Relaxed point defects in MgHg3Te4 (P-43m)

Each is one defect in a periodic cell, named by the atoms that it adds and removes. Nearby atoms may have rearranged, and its site needn't be the most stable one. Unless it was free, the lattice is the bulk crystal's, which may come from another functional.

One interstitial Cu atom (CuHg18Mg6Te24), relaxed in r2SCAN+rVV10 with the lattice free:
49
Lattice="-6.5203 -6.512 0.0023 -6.4928 6.4847 0.0128 -19.4966 -0.0566 -19.4209" pbc="T T T"
Hg -22.874 -3.177 -19.407
Cu -26.695 3.545 -19.365
Te -24.281 -5.08 -17.876
Te -27.729 -1.567 -17.92
Te -24.257 1.382 -17.783
Te -21.278 -1.403 -17.661
Hg -26.038 -3.327 -16.613
Hg -25.975 3.198 -16.56
Hg -16.207 -0.074 -15.916
Hg -23.04 0.143 -15.47
Te -21.002 -4.855 -14.616
Te -17.971 -1.769 -14.612
Te -20.987 1.701 -14.554
Te -24.585 -1.884 -14.507
Mg -19.493 -0.079 -12.989
Hg -16.229 -3.219 -12.896
Mg -13.053 -0.072 -12.948
Hg -16.202 3.13 -12.913
Te -17.827 -5.028 -11.414
Te -21.195 -1.586 -11.38
Te -14.703 -1.541 -11.259
Te -17.818 1.43 -11.338
Hg -19.507 -3.32 -9.986
Hg -19.488 3.164 -9.926
Hg -9.768 -0.025 -9.516
Hg -16.314 -0.031 -9.345
Te -14.533 -4.903 -8.091
Te -18.018 -1.799 -8.052
Te -11.465 -1.723 -8.1
Te -14.51 1.668 -8.084
Hg -9.619 -3.124 -6.474
Mg -12.961 -0.014 -6.473
Hg -9.808 3.071 -6.464
Mg -6.551 -0.104 -6.434
Te -11.161 -5.109 -5.008
Te -14.787 -1.524 -4.958
Te -8.325 -1.39 -4.681
Te -11.187 1.302 -4.746
Hg -12.955 -3.313 -4.052
Hg -13.002 3.184 -4.067
Hg -3.229 -0.022 -2.832
Hg -9.947 0.043 -1.909
Te -5.044 -1.786 -1.753
Te -7.927 -4.791 -1.733
Te -7.771 1.831 -1.654
Te -11.801 -2.077 -1.514
Mg -6.419 -0.05 -0.065
Hg -9.676 -3.406 -0.047
Mg -0.063 0.008 -0.015

One interstitial O atom (Hg24Mg8OTe32), relaxed in r2SCAN+rVV10 with the lattice free:
65
Lattice="-12.9991 -0.0402 0.0252 -0.0252 -0.0403 12.9991 13.0142 13.0071 12.9335" pbc="T T T"
Te 1.42 1.448 1.705
Hg -3.129 0.091 3
Hg -0.044 3.243 3.46
Hg -6.516 3.1 3.688
Te -1.682 1.55 4.947
Te -8.21 1.409 5.096
Mg 0.111 6.385 6.38
Hg -3.429 3.193 6.537
Hg 3.026 3.237 6.531
Mg -6.459 6.421 6.475
Te -8.046 4.724 8.027
Te -1.469 4.715 7.958
Te 1.57 8.029 8.112
Te 8.092 8.113 8.089
Te -4.98 1.544 8.175
Te 1.544 1.549 8.175
Hg -2.927 6.552 9.422
Hg -3.106 0.004 9.597
Hg -9.505 0.051 9.646
Hg 3.487 6.54 9.553
Hg 0.033 9.725 9.846
Hg -0.048 3.198 9.919
Hg -6.509 3.27 9.949
Hg 6.519 9.702 9.904
Te -4.645 4.951 11.136
Te 1.676 4.948 11.277
Te -1.62 8.074 11.4
Te -1.681 1.544 11.471
Te -8.164 1.639 11.517
Te 4.875 8.054 11.453
Mg -6.347 6.32 12.835
Hg 9.559 9.696 12.945
Hg 3.107 9.771 12.942
Mg -0.028 12.826 12.913
Mg -6.508 -0.056 12.999
Hg 2.798 3.092 13.003
Hg -3.46 3.264 12.997
Mg 0.019 6.42 12.953
O -7.08 4.77 13.563
Te -1.54 4.725 14.535
Te -1.608 11.203 14.526
Te 4.968 11.281 14.494
Te 1.54 8.116 14.585
Te 8.009 8.052 14.589
Te -5.025 1.638 14.657
Te -8.385 4.348 14.872
Hg -3.09 6.5 16.005
Hg 3.515 6.694 15.956
Hg 3.407 12.964 16.06
Hg -0.055 9.709 16.39
Hg 6.523 9.776 16.352
Te 1.763 4.899 17.702
Te 8.23 11.47 17.749
Te -4.812 4.908 17.815
Te 1.665 11.399 17.801
Te -1.646 7.988 17.919
Te 4.886 8.119 17.926
Hg 9.617 9.721 19.431
Hg 3.074 9.705 19.518
Mg 6.555 12.827 19.494
Mg 0.013 12.905 19.453
Te -1.558 11.22 21.022
Te 4.938 11.204 21.071
Te 1.692 11.43 24.235
Te 8.162 11.441 24.278

One interstitial Cl atom (ClHg24Mg8Te32), relaxed in r2SCAN+rVV10 with the lattice free:
65
Lattice="13.0126 0.0088 0.0071 0.0089 12.9333 0.0322 13.0298 12.9739 13.2822" pbc="T T T"
Mg 13.01 6.438 0.065
Mg 6.509 6.512 0.079
Mg 0.314 13.14 0.298
Cl 13.654 2.332 1.296
Te 4.891 11.281 1.417
Te 8.056 1.635 1.549
Te 1.574 8.181 1.539
Te 3.064 13.42 1.462
Te 11.12 5.084 1.618
Te 7.986 8.344 1.602
Te 11.461 11.478 1.633
Te 4.854 4.924 1.697
Hg 16.045 6.554 3.24
Hg 9.695 13.005 3.237
Hg 6.512 3.258 3.255
Hg 9.433 6.693 3.328
Hg 12.921 9.739 3.259
Hg 12.507 3.76 3.587
Hg 6.457 9.81 3.553
Hg 16.099 13.023 4.219
Te 11.382 8.038 4.935
Te 17.823 8.034 4.95
Te 8.157 11.431 5.041
Te 11.4 14.514 4.963
Te 8.101 17.795 5.025
Te 14.638 17.806 5.042
Te 18.053 14.659 5.223
Te 14.48 11.122 5.251
Mg 6.486 6.494 6.584
Mg 13.012 6.489 6.624
Hg 9.827 9.695 6.593
Hg 9.874 16.213 6.629
Mg 12.969 12.964 6.699
Hg 16.377 9.572 6.816
Mg 19.593 12.954 6.788
Hg 16.291 16.236 6.812
Te 8.107 8.094 8.199
Te 11.319 11.393 8.285
Te 17.898 11.368 8.332
Te 8.197 14.628 8.283
Te 14.553 14.601 8.294
Te 11.392 17.879 8.329
Te 17.856 17.979 8.333
Te 14.568 20.988 8.372
Hg 19.61 16.379 9.819
Hg 19.535 9.699 9.928
Hg 12.918 9.761 9.916
Hg 16.13 12.937 9.935
Hg 22.75 13.035 10.007
Hg 12.884 16.184 10.008
Hg 22.691 19.477 9.993
Hg 16.056 19.35 10.107
Te 18.066 14.498 11.349
Te 21.168 11.317 11.579
Te 14.49 11.41 11.607
Te 17.944 20.916 11.563
Te 11.43 20.976 11.642
Te 11.469 14.438 11.693
Te 21.118 17.865 11.691
Te 14.59 17.676 11.763
Hg 16.776 16.309 12.979
Hg 16.275 22.636 12.961
Mg 19.581 12.97 13.141
Hg 22.866 16.168 13.185
Hg 22.951 22.753 13.248

One interstitial Ni atom (Hg24Mg8NiTe32, net moment 0.5 μB), relaxed in r2SCAN+rVV10 with the lattice free:
65
Lattice="-13.0529 0.0403 -0.0555 0.0557 -0.0556 12.9847 13.0682 12.9569 12.9846" pbc="T T T"
Te -11.276 1.571 1.49
Te -4.807 1.535 1.592
Hg -6.476 3.099 3.209
Hg 0.113 3.116 3.2
Te -8.127 1.619 4.933
Te -1.596 1.646 4.919
Hg -3.45 3.284 6.372
Mg 0.049 0.009 6.485
Hg 3.212 3.294 6.535
Mg 6.496 6.457 6.485
Te -1.671 4.864 7.931
Te -4.895 8.081 8.017
Te -11.328 1.55 8.092
Te -4.884 1.588 8.116
Te -8.057 4.82 8.092
Hg -0.168 3.059 9.497
Hg 3.446 6.673 9.497
Hg -3.134 -0.014 9.703
Hg -3.166 6.51 9.656
Hg 6.519 9.639 9.703
Hg -0.005 9.671 9.656
Hg -9.641 -0.004 9.863
Hg -6.503 3.134 9.863
Te 1.157 5.348 10.791
Te -4.831 4.891 11.313
Te -1.73 8.235 11.348
Te 1.614 11.336 11.313
Te -1.566 1.586 11.422
Te 4.919 8.071 11.422
Te -8.173 1.666 11.608
Hg 2.55 3.955 12.521
Mg -6.471 6.461 12.905
Mg -0.12 6.625 12.931
Hg -3.263 3.291 12.999
Hg 3.214 9.768 12.999
Hg 9.64 9.877 12.995
Mg 6.558 12.96 12.988
Ni -9.091 2.584 13.772
Te -8.023 4.712 14.475
Te -4.836 8.047 14.521
Te -1.542 11.341 14.521
Te -1.462 4.8 14.56
Te 1.705 7.967 14.56
Te 5.026 11.257 14.576
Hg -3.105 6.45 16.141
Hg 0.055 9.61 16.141
Hg 3.445 6.337 16.185
Hg 3.462 12.925 16.193
Hg 6.608 9.572 16.269
Hg 9.946 12.909 16.269
Te -4.912 4.895 17.713
Te 1.61 11.417 17.713
Te 1.695 4.81 17.817
Te 8.169 11.349 17.836
Te 4.915 8.045 17.904
Te -1.587 8.092 17.853
Mg 0.062 6.443 19.386
Hg 3.277 9.899 19.357
Hg 9.775 9.742 19.485
Mg 6.577 12.94 19.486
Te 1.697 8.121 20.916
Te -1.52 11.344 21.002
Te 4.973 11.333 21.1
Te 8.149 11.369 24.251
Mg 0.099 12.921 25.89

One interstitial N atom (Hg24Mg8NTe32, net moment 1 μB), relaxed in r2SCAN+rVV10 with the lattice free:
65
Lattice="13.0209 0.0171 0.0094 0.0173 12.8293 -0.028 13.0478 12.8183 13.0691" pbc="T T T"
Hg 3.407 2.921 0.032
Hg 3.455 9.321 0.085
Hg 9.918 9.389 0.083
Te 8.178 1.602 1.534
Te 14.312 1.849 1.496
Te 11.233 5.025 1.548
Te 4.682 11.415 1.542
Te 4.762 4.947 1.554
Te 11.324 11.328 1.609
Te 14.627 7.999 1.734
Te 8.007 8.116 1.687
Hg 6.809 3.685 2.9
Hg 13.059 9.872 3.23
Hg 6.441 10.051 3.18
Hg 12.985 3.868 3.302
Hg 15.658 13.121 3.287
Hg 9.539 6.525 3.427
Hg 9.674 12.895 3.397
Hg 16.127 6.4 3.547
Te 5.175 14.134 3.944
Te 11.593 14.47 4.737
Te 5.039 8.028 4.785
Te 11.517 7.995 4.812
Te 8.216 17.522 5.032
Te 14.714 11.231 5.057
Te 8.109 11.286 5.062
Te 14.88 17.366 5.142
N 18.313 14.366 5.91
Mg 13.138 6.357 6.428
Hg 9.807 9.403 6.506
Mg 12.959 12.816 6.529
Mg 19.473 19.172 6.489
Hg 16.553 9.457 6.636
Hg 9.985 15.643 6.628
Mg 19.594 13.034 6.707
Hg 16.534 14.69 6.936
Te 17.726 17.545 7.929
Te 11.317 17.8 8.007
Te 14.606 8.056 8.107
Te 11.262 11.268 8.095
Te 21.055 20.827 8.12
Te 17.874 11.37 8.214
Te 14.383 14.353 8.415
Te 21.173 14.56 8.377
Hg 13.027 9.841 9.688
Hg 19.561 16.624 9.726
Hg 16.298 19.246 9.661
Hg 19.589 9.843 9.792
Hg 13.029 16.648 9.801
Hg 22.686 19.33 9.852
Hg 22.738 12.848 9.957
Hg 16.168 12.778 10.102
Te 11.655 14.432 11.219
Te 18.087 14.467 11.287
Te 11.536 20.828 11.322
Te 18.05 20.799 11.292
Te 21.291 17.639 11.608
Te 14.83 17.714 11.558
Te 14.673 23.868 11.597
Te 21.265 23.997 11.574
Mg 12.992 12.778 13.007
Mg 19.513 12.812 13.026
Hg 23.118 15.762 13.062
Mg 13.081 19.282 13.052
Mg 19.564 19.28 13.055
